Relaxed structures: amorphous Zr48Ca25Pd18Ti9

A learned potential made each cell by melting and quenching, and DFT then relaxed it at 0 K.

A cell of the glass, with its volume free (25 Ca, 18 Pd, 9 Ti and 48 Zr atoms), relaxed in r2SCAN:
100
Lattice="13.5332 0 0 0 13.5332 0 0 0 13.5332" pbc="T T T"
Zr 0.037 1.903 0.038
Ti 11.683 4.43 0.029
Ca 3.412 13.114 0.2
Zr 9.929 7.324 0.421
Zr 11.464 10.322 0.375
Zr 1.194 10.302 0.607
Pd 8.369 12.443 0.791
Zr 3.046 2.916 0.864
Zr 8.809 4.545 1.112
Zr 0.185 7.445 1.096
Zr 3.144 6.41 1.212
Zr 10.955 13.235 1.215
Pd 8.932 1.856 1.38
Ca 6.217 8.222 1.481
Zr 0.551 4.491 1.582
Zr 0.444 12.978 1.815
Zr 11.487 2.62 2.311
Pd 6.235 5.34 2.421
Ca 6.158 11.897 2.442
Zr 9.231 10.607 2.541
Zr 11.255 5.584 2.59
Pd 2.971 11.599 2.662
Zr 11.362 8.59 2.768
Zr 2.915 8.952 2.763
Ca 6.459 2.422 2.897
Zr 1.078 2.133 3.099
Ti 12.014 11.348 3.194
Zr 3.674 4.359 3.434
Zr 8.627 6.901 3.368
Ti 0.402 9.409 3.396
Zr 9.346 0.516 3.603
Ca 3.623 0.556 3.918
Zr 1.301 6.456 3.956
Ti 12.377 0.44 4.084
Ti 4.369 7.16 4.123
Zr 9.355 3.828 4.215
Zr 1.124 11.872 4.645
Zr 12.732 3.817 4.857
Pd 7.901 10.72 4.924
Zr 6.399 5.36 5.037
Zr 11.928 6.92 5.161
Ti 9.941 8.935 5.247
Ca 4.663 10.641 5.21
Pd 1.857 3.753 5.359
Zr 10.407 12.122 5.489
Ti 7.168 8.275 5.585
Pd 1.011 1.051 5.674
Zr 2.004 8.727 5.946
Zr 12.621 9.82 6.041
Ca 7.206 13.321 6.116
Zr 10.816 1.586 6.208
Zr 9.1 6.099 6.248
Zr 3.356 5.813 6.409
Ca 4.262 2.593 6.647
Pd 4.863 8.075 6.568
Pd 11.126 4.401 6.895
Zr 0.449 6.155 6.998
Ca 7.951 3.014 7.209
Zr 12.895 12.948 7.154
Ca 2.862 12.872 7.557
Ti 10.979 7.805 7.747
Zr 9.98 10.38 7.707
Pd 1.066 10.731 7.774
Ca 0.505 2.886 7.951
Pd 8.362 8.219 7.989
Ca 6.338 6.262 8.337
Ca 6.568 10.404 8.37
Zr 10.017 13.222 8.428
Pd 9.251 5.681 9.091
Zr 13.526 8.444 9.092
Zr 12.059 5.621 9.211
Ca 3.556 8.428 9.164
Zr 10.567 2.876 9.278
Zr 12.374 11.181 9.634
Ca 5.741 0.443 9.824
Ca 3.962 4.152 9.933
Zr 1.392 6.033 9.884
Zr 12.317 0.591 10.169
Pd 8.739 1.126 10.316
Ca 7.387 3.571 10.646
Ca 10.167 8.692 10.726
Ca 2.119 11.103 10.77
Ca 2.051 1.277 10.886
Zr 12.922 3.479 11.146
Ca 7.176 7.354 11.573
Ca 9.496 12.091 11.58
Zr 9.982 5.095 11.653
Pd 3.974 6.672 11.742
Zr 12.693 6.825 11.935
Pd 13.136 9.639 11.885
Pd 4.44 2.217 12.133
Ti 1.829 7.962 12.128
Ca 5.993 10.741 12.293
Zr 10.461 1.994 12.391
Zr 1.829 4.889 12.461
Zr 12.971 12.553 12.506
Ca 6.95 1.052 13.056
Ca 5.565 4.692 13.289
Pd 8.589 9.715 13.445
Pd 3.608 9.228 13.46

A cell of the glass, with its volume free (25 Ca, 18 Pd, 9 Ti and 48 Zr atoms), relaxed in r2SCAN:
100
Lattice="13.5499 0 0 0 13.5499 0 0 0 13.5499" pbc="T T T"
Zr 8.76 4.889 0.247
Pd 12.921 7.067 0.659
Ca 10.431 2.111 1.143
Pd 4.829 1.658 1.326
Ca 2.896 13.007 1.851
Zr 6.902 3.21 2.015
Ca 0.014 1.262 2.091
Zr 12.681 4.582 2.137
Zr 10.649 6.872 2.139
Pd 1.749 4.863 2.24
Pd 12.361 9.349 2.197
Ca 10.769 11.713 2.29
Ca 6.527 12.589 2.279
Zr 3.621 7.146 2.39
Zr 1.89 9.693 2.413
Zr 6.867 6.105 2.501
Pd 0.212 11.928 2.61
Zr 4.323 4.331 2.829
Ca 8.082 9.288 2.824
Zr 4.675 9.648 3.017
Pd 2.484 2.174 3.19
Zr 0.344 7.277 3.21
Zr 9.447 4.464 3.272
Zr 4.883 1.373 4.155
Ca 9.002 1.428 4.416
Ti 0.069 10.302 4.617
Zr 0.579 3.559 4.746
Ti 11.809 5.853 4.71
Zr 11.164 8.814 4.658
Pd 11.577 3.011 4.785
Ti 9.205 6.697 4.777
Zr 2.694 11.836 4.871
Zr 6.739 4.099 4.974
Zr 5.561 7.364 4.986
Ca 12.497 13.458 5.01
Zr 2.348 5.875 5.148
Zr 2.718 8.719 5.177
Pd 6.548 13.099 5.163
Pd 3.732 3.622 5.323
Zr 5.705 10.51 5.336
Zr 9.035 11.854 5.667
Ti 2.298 1.226 5.851
Ti 13.536 7.318 6.247
Ti 9.838 4.428 6.316
Zr 8.472 9.12 6.334
Ti 7.678 6.153 6.861
Zr 11.249 10.463 7.018
Zr 4.48 13.082 7.03
Zr 7.87 0.518 7.31
Zr 5.068 2.295 7.285
Zr 10.712 7.159 7.27
Zr 4.937 5.53 7.358
Zr 0.586 9.682 7.376
Zr -0.001 1.938 7.453
Pd 10.428 2.266 7.452
Zr 0.945 12.568 7.47
Zr 2.108 4.152 7.625
Zr 12.604 4.719 7.554
Zr 3.428 10.454 7.593
Pd 6.719 11.318 7.616
Zr 5.79 8.431 7.842
Zr 2.466 7.361 7.953
Zr 11.099 13.301 8.09
Zr 7.55 3.443 8.165
Ti 8.992 11.614 8.65
Zr 2.773 1.525 8.978
Zr 9.959 4.692 9.401
Pd 3.111 12.418 9.603
Ca 8.901 8.561 9.73
Zr 6.074 0.964 9.768
Zr 6.947 5.923 9.792
Ca 13.054 7.15 9.825
Zr 11.8 2.144 9.926
Zr 9.018 0.968 9.997
Zr 4.463 3.917 10.011
Ca 11.975 10.858 10.095
Zr 0.803 3.517 10.214
Pd 2.268 5.749 10.237
Ca 5.716 10.954 10.195
Zr 4.435 7.207 10.305
Ca 2.048 9.878 10.515
Zr 0.742 0.163 10.577
Ti 7.508 3.49 11.104
Pd 9.249 6.243 11.535
Pd 9.906 2.826 11.885
Pd 5.175 2.396 12.134
Ca 3.818 13.418 12.214
Ca 11.406 13.403 12.329
Pd 13.044 2.183 12.419
Ca 11.906 4.918 12.401
Ca 8.482 11.41 12.376
Ca 7.202 7.862 12.884
Ca 10.842 8.549 12.892
Ca 1.831 6.673 13.037
Ca 7.459 1.111 13.105
Ca 5.228 5.107 13.155
Pd 0.934 13.492 13.235
Ca 2.248 2.854 13.442
Ca 4.277 9.709 13.418
Ca 0.119 10.738 13.448

A cell of the glass, with its volume free (25 Ca, 18 Pd, 9 Ti and 48 Zr atoms), relaxed in r2SCAN:
100
Lattice="13.5165 0 0 0 13.5165 0 0 0 13.5165" pbc="T T T"
Ca 4.408 1.891 0.225
Pd 7.297 1.753 0.323
Ca 3.19 8.841 0.311
Ca 3.85 5.475 0.406
Zr 0.43 6.616 0.634
Ca 9.85 10.142 0.605
Ca 6.207 11.004 0.57
Pd 11.766 1.805 0.723
Ca 6.901 7.719 0.744
Ti 9.351 5.522 0.843
Ca 13.416 9.888 1.488
Ti 11.017 7.409 1.609
Ca 0.864 0.939 1.713
Zr 9.362 2.59 1.798
Zr 11.903 4.617 1.962
Ca 10.93 12.937 2.633
Ca 7.139 13.383 2.715
Pd 8.062 6.415 2.923
Ca 3.549 11.504 3.002
Ca 6.446 3.941 3.086
Ca 1.744 4.661 3.101
Pd 12.901 7.219 3.241
Zr 8.478 9.006 3.591
Pd 6.305 10.615 3.6
Ca 5.078 7.69 3.69
Ca 4.032 1.472 3.909
Zr 11.631 2.311 3.95
Zr 9.683 4.491 4.111
Ca 1.713 8.349 4.193
Zr 11.402 9.725 4.213
Ti 10.499 7.05 4.577
Ca 0.282 12.191 4.65
Zr 8.682 1.767 4.911
Zr 12.69 5.216 5.102
Pd 3.927 9.929 5.26
Zr 9.024 11.671 5.306
Zr 7.689 6.394 5.665
Ca 0.783 2.232 5.854
Zr 6.063 12.146 5.886
Pd 6.033 1.426 5.952
Ca 4.073 4.664 5.998
Zr 11.061 0.183 6.272
Pd 1.576 6.362 6.301
Zr 6.576 9.147 6.307
Zr 12.707 8.004 6.513
Zr 9.6 8.821 6.455
Zr 10.904 3.115 6.704
Ca 3.233 0.065 7.042
Zr 1.621 10.32 7.11
Zr 10.369 5.896 7.348
Zr 3.64 7.924 7.376
Zr 11.531 10.767 7.358
Pd 13.447 12.798 7.383
Zr 8.099 0.66 7.54
Zr 7.974 3.837 7.452
Pd 4.321 10.95 7.67
Zr 0.048 5.047 8.042
Zr 8.42 11.132 8.224
Pd 2.362 2.585 8.315
Zr 5.4 2.746 8.302
Zr 6.042 6.289 8.36
Ti 12.653 1.895 8.566
Ti 1.318 7.823 8.891
Ti 2.988 5.146 8.995
Zr 5.929 9.338 9.125
Zr 8.718 8.047 9.169
Pd 13.421 10.335 9.232
Zr 11.066 12.953 9.363
Zr 9.761 2.173 9.563
Zr 11.895 7.573 9.626
Ca 5.483 12.7 9.608
Ti 2.992 10.058 9.667
Ca 1.198 13.164 9.802
Zr 11.472 4.481 9.992
Pd 8.366 13.064 10.144
Ti 0.83 3.188 10.192
Zr 8.435 5.076 10.486
Zr 10.682 10.229 10.497
Zr 3.791 1.987 10.554
Zr 3.548 7.375 10.68
Zr 5.317 4.595 10.751
Zr 7.026 1.975 10.982
Zr 0.718 6.062 11.045
Zr 6.621 7.379 11.213
Zr 7.739 10.395 11.218
Zr 12.165 1.694 11.349
Zr 0.797 9.152 11.405
Pd 4.798 9.834 11.614
Pd 2.678 4.197 11.764
Zr 9.644 7.52 12.028
Pd 1.623 1.434 12.27
Pd 6.266 13.174 12.297
Zr 9.938 3.373 12.524
Ca 12.887 12.242 12.548
Pd 12.136 8.377 12.649
Ca 3.208 12.278 12.563
Ti 11.739 5.722 12.705
Ca 9.388 13.467 12.692
Zr 0.287 3.654 13.197
Zr 7.12 4.361 13.162

A cell of the glass, with its volume free (25 Ca, 18 Pd, 9 Ti and 48 Zr atoms), relaxed in r2SCAN:
100
Lattice="13.5131 0 0 0 13.5131 0 0 0 13.5131" pbc="T T T"
Ti 1.661 9.985 0.134
Zr 8.674 12.293 0.186
Ca 7.897 5.906 0.905
Zr 5.83 11.332 0.943
Pd 6.857 0.618 0.974
Zr 1.049 13.076 0.969
Ti 2.746 5.974 1.142
Zr 4.158 8.528 1.2
Ca 2.968 2.779 1.295
Ca 13.162 4.951 1.271
Pd 5.007 5.019 1.404
Pd 10.456 10.591 1.699
Ti 1.32 8.161 2.034
Ca 11.039 7.646 2.06
Zr 13.152 10.45 2.197
Ca 11.43 0.158 2.308
Ca 7.99 9.449 2.37
Zr 2.759 10.712 2.715
Ca 6.323 2.826 2.76
Ca 4.208 13.487 2.807
Ca 9.898 3.817 2.979
Pd 1.236 5.74 3.514
Pd 5.407 10.126 3.474
Ca 7.931 12.936 3.467
Ca 6.188 6.858 3.72
Pd 0.419 12.694 3.692
Ca 0.646 2.273 3.758
Zr 3.634 4.8 4.066
Zr 3.114 8.019 4.372
Pd 3.557 2.224 4.794
Ca 11.058 10.881 4.811
Ca 13.18 7.74 5.216
Zr 1.27 10.559 5.264
Ca 9.61 7.128 5.365
Zr 5.793 0.856 5.632
Zr 2.372 13.364 5.629
Ca 12.076 4.31 5.673
Zr 4.262 11.028 5.789
Ca 7.286 4.061 5.909
Ca 9.996 1.378 5.963
Pd 5.466 8.566 6.012
Ca 7.673 10.339 6.082
Zr 1.682 5.202 6.342
Zr 13.094 13.168 6.562
Zr 4.286 6.339 6.808
Pd 7.956 13.193 6.808
Zr 1.193 2.385 6.981
Zr 4.402 3.229 7.195
Zr 2.4 8.709 7.258
Pd 10.44 9.241 7.326
Zr 4.418 0.073 7.878
Pd 12.141 1.748 7.942
Ca 7.28 7.029 7.884
Zr 13.032 10.384 7.924
Zr 10.353 11.949 8.018
Pd 12.987 4.604 8.342
Zr 2.425 11.363 8.295
Zr 6.99 1.782 8.495
Ca 10.008 4.427 8.525
Pd 0.974 6.834 8.475
Zr 5.008 9.538 8.678
Zr 11.86 7.453 8.776
Zr 6.921 12.037 8.971
Zr 1.699 0.583 9.096
Zr 2.425 4.041 9.173
Zr 8.929 9.345 9.55
Ti 12.532 12.871 9.617
Ca 10.033 1.344 9.949
Zr 5.616 4.626 9.886
Zr 3.438 6.904 9.867
Zr 13.362 2.722 10.15
Zr 1.007 9.072 10.299
Zr 4.573 1.918 10.415
Pd 6.361 8.034 10.43
Ti 11.666 10.107 10.446
Pd 7.821 3.205 10.75
Zr 4.161 12.365 10.764
Zr 9.418 11.898 10.912
Zr 0.393 5.911 11.043
Ca 8.418 6.296 11.175
Pd 11.139 7.421 11.3
Ti 6.958 0.314 11.38
Zr 0.984 11.9 11.515
Zr 3.907 9.455 11.55
Zr 6.748 10.779 11.617
Zr 3.208 4.415 11.906
Zr 2.204 1.128 12.016
Ca 11.104 4.485 12.063
Zr 12.694 0.89 12.468
Zr 5.149 6.583 12.518
Ti 2.296 7.549 12.56
Pd 0.625 3.402 12.668
Zr 9.561 9.393 12.651
Zr 5.984 3.206 12.811
Zr 12.941 8.485 13.005
Ti 4.804 0.462 13.102
Zr 11.908 11.495 13.057
Ca 9.166 2.017 13.345
Pd 6.84 8.61 13.285
Ti 3.343 11.695 13.484

A cell of the glass, with its volume free (25 Ca, 18 Pd, 9 Ti and 48 Zr atoms), relaxed in r2SCAN:
100
Lattice="13.5709 0 0 0 13.5709 0 0 0 13.5709" pbc="T T T"
Ti 11.045 3.017 0.035
Ca 8.754 5.793 0.189
Ca 6.109 0.852 0.313
Ti 10.284 8.497 0.263
Zr 1.158 11.355 0.266
Zr 12.897 0.942 0.487
Zr 9.889 0.032 0.564
Pd 2.436 9.074 0.555
Ca 2.466 3.315 0.775
Pd 8.531 2.598 1.113
Zr 1.387 6.634 1.108
Pd 7.815 8.775 1.073
Pd 1.834 0.334 1.314
Ca 4.984 7.781 1.364
Zr 13.155 9.329 1.878
Zr 11.811 6.646 2.126
Zr 12.991 3.792 2.166
Zr 10.2 10.393 2.265
Zr 12.481 12.366 2.266
Ca 6.45 4.266 2.434
Ti 11.231 1.516 2.743
Zr 9.917 4.062 2.91
Ca 3.104 11.909 2.978
Ca 6.895 10.791 3.141
Zr 9.085 7.529 3.332
Ca 3.647 1.737 3.441
Zr 2.331 8.825 3.459
Pd 9.565 12.643 3.52
Ca 7.666 1.099 3.57
Zr 0.393 1.014 3.663
Ca 3.287 5.405 3.833
Pd 0.483 6.643 3.75
Ti 11.697 8.81 4.314
Pd 1.073 3.876 4.372
Ti 0.057 11.056 4.394
Ca 6.041 7.505 4.714
Zr 12.075 3.189 5.01
Zr 11.18 6.086 5.052
Zr 11.381 13.406 5.228
Zr 8.303 4.968 5.34
Pd 4.594 9.873 5.303
Zr 9.601 10.163 5.291
Pd 2.629 0.035 5.48
Ti 0.421 8.484 5.575
Ca 5.387 12.739 5.874
Zr 9.415 2.254 5.952
Zr 2.986 7.653 6.206
Zr 2.185 10.666 6.2
Ca 5.349 3.074 6.32
Zr 1.553 2.494 6.598
Pd 3.047 4.879 6.712
Zr 0.354 5.626 6.707
Zr 8.916 7.429 6.675
Zr 8.732 12.648 6.732
Zr 0.357 13.212 6.708
Zr 7.035 9.938 6.77
Zr 12.409 10.521 6.843
Pd 7.16 1.077 7.332
Ti 11.96 7.796 7.508
Zr 11.962 2.001 7.569
Zr 10.637 4.88 7.673
Pd 7.885 3.874 7.808
Ca 5.583 6.198 8.057
Zr 1.08 8.525 8.436
Zr 9.634 10.134 8.365
Zr 11.447 12.892 8.563
Ca 3.227 13.323 8.557
Pd 13.378 3.972 8.831
Ca 4.396 9.613 8.77
Pd 0.707 11.68 8.88
Pd 7.453 8.511 9.025
Zr 9.149 1.591 9.119
Pd 10.189 7.405 9.251
Zr 0.325 1.306 9.482
Ca 2.61 4.247 9.585
Ca 6.88 11.985 9.714
Ca 5.934 2.07 9.919
Zr 12.196 9.784 10.025
Ca 8.141 5.563 10.062
Zr 13.195 6.459 10.136
Zr 11.196 4.037 10.581
Zr 9.97 12.037 10.802
Zr 1.756 10.542 10.913
Zr 11.198 1.163 11.283
Ti 9.509 9.393 11.361
Ca 2.987 7.543 11.489
Zr 13.365 12.757 11.463
Ti 10.852 7.072 11.556
Pd 8.035 0.209 11.733
Ca 6.663 8.331 11.796
Zr 8.632 2.74 12.031
Zr 0.047 2.993 12.019
Ca 2.752 0.559 12.056
Pd 1.539 5.289 12.282
Ca 5.174 4.637 12.489
Zr 13.315 8.504 12.575
Ca 4.591 11.009 13.035
Zr 12.484 5.559 13.092
Zr 11.53 11.086 13.198
Zr 8.409 11.133 13.389

A cell of the glass, with its volume free (25 Ca, 18 Pd, 9 Ti and 48 Zr atoms), relaxed in r2SCAN:
100
Lattice="13.539 0 0 0 13.539 0 0 0 13.539" pbc="T T T"
Ca 6.527 2.268 0.216
Zr 5.054 5.601 0.27
Ti 0.538 2.28 0.565
Pd 11.386 2.744 0.605
Ca 10.473 7.585 0.841
Zr 3.378 1.687 0.923
Ca 9.704 0.28 0.954
Zr 12.86 5.089 1.169
Zr 2.38 9.958 1.227
Zr 5.26 8.714 1.295
Zr 0.07 8.251 1.454
Pd 12.53 13.242 1.661
Zr 2.701 6.685 1.92
Zr 3.816 12.368 2.052
Pd 7.869 8.972 2.166
Ca 6.818 11.788 2.197
Ca 10.359 10.601 2.352
Ca 7.881 5.989 2.562
Zr 1.388 0.427 2.774
Zr 1.548 3.647 2.833
Zr 0.136 10.91 2.897
Ca 4.816 4.148 3.312
Ca 11.83 2.269 3.381
Pd 13.514 6.185 3.603
Ca 7.714 2.261 3.733
Ti 4.025 1.074 3.947
Pd 4.588 10.343 3.864
Pd 9.722 7.864 4.03
Zr 1.943 8.761 4.037
Ti 12.282 8.399 4.108
Zr 11.055 5.582 4.457
Ca 5.304 7.565 4.458
Zr 2.364 5.907 4.846
Zr 2.294 11.758 4.81
Ca 9.502 13.03 4.823
Zr 12.752 12.757 4.874
Pd 10.974 10.449 5.139
Ca 7.788 9.831 5.22
Zr 5.671 12.875 5.263
Ti 0.705 1.353 5.437
Ti 2.666 2.992 5.451
Pd 10.043 3.118 5.483
Zr 0.049 4.187 5.989
Pd 4.858 5.04 6.169
Zr 13.467 10.106 6.168
Ca 8.091 5.118 6.318
Zr 5.233 2.294 6.443
Zr 0.239 7.228 6.64
Zr 3.185 0.127 6.806
Zr 4.527 10.708 6.823
Zr 3.036 8.212 6.854
Zr 11.895 1.741 6.953
Pd 7.715 12.2 7.022
Pd 11.289 5.11 7.124
Ca 10.494 8.021 7.056
Ca 8.524 1.413 7.369
Zr 2.634 5.132 7.702
Ti 1.3 2.247 7.831
Zr 0.317 13.075 7.822
Ca 10.783 11.773 8.02
Ca 5.771 7.068 8.218
Zr 1.751 10.471 8.361
Zr 5.665 13.152 8.502
Pd 13.009 3.565 8.989
Pd 13.206 8.841 9.01
Ca 7.569 10.156 9.068
Zr 3.646 2.365 9.198
Zr 12.651 6.199 9.356
Ca 10.18 3.73 9.525
Ti 12.275 1.135 9.7
Zr 2.057 7.427 9.799
Zr 4.189 9.857 9.826
Ca 6.586 3.161 9.856
Zr 2.688 12.715 9.959
Ti 1.637 4.411 10.268
Ca 8.694 6.824 10.488
Zr 4.233 5.497 10.72
Zr 13.213 12.21 10.749
Ca 8.672 13.533 10.797
Pd 5.979 11.778 10.866
Ca 11.257 9.238 11.022
Zr 1.313 1.644 11.199
Zr 1.321 9.945 11.441
Zr 4.543 0.434 11.706
Pd 11.197 6.113 11.732
Zr 5.807 8.077 11.735
Pd 6.708 5.172 11.786
Zr 12.728 3.811 11.857
Ti 3.916 3.061 11.982
Zr 0.158 7.009 12.242
Pd 10.602 11.96 12.2
Zr 12.237 0.693 12.542
Zr 3.14 7.837 12.725
Ca 8.059 10.3 12.8
Zr 4.32 10.879 12.77
Ca 9.262 4.316 13.121
Zr 1.999 4.721 13.207
Zr 1.659 12.879 13.227
Pd 7.582 7.229 13.524
Zr 12.706 10.98 13.495
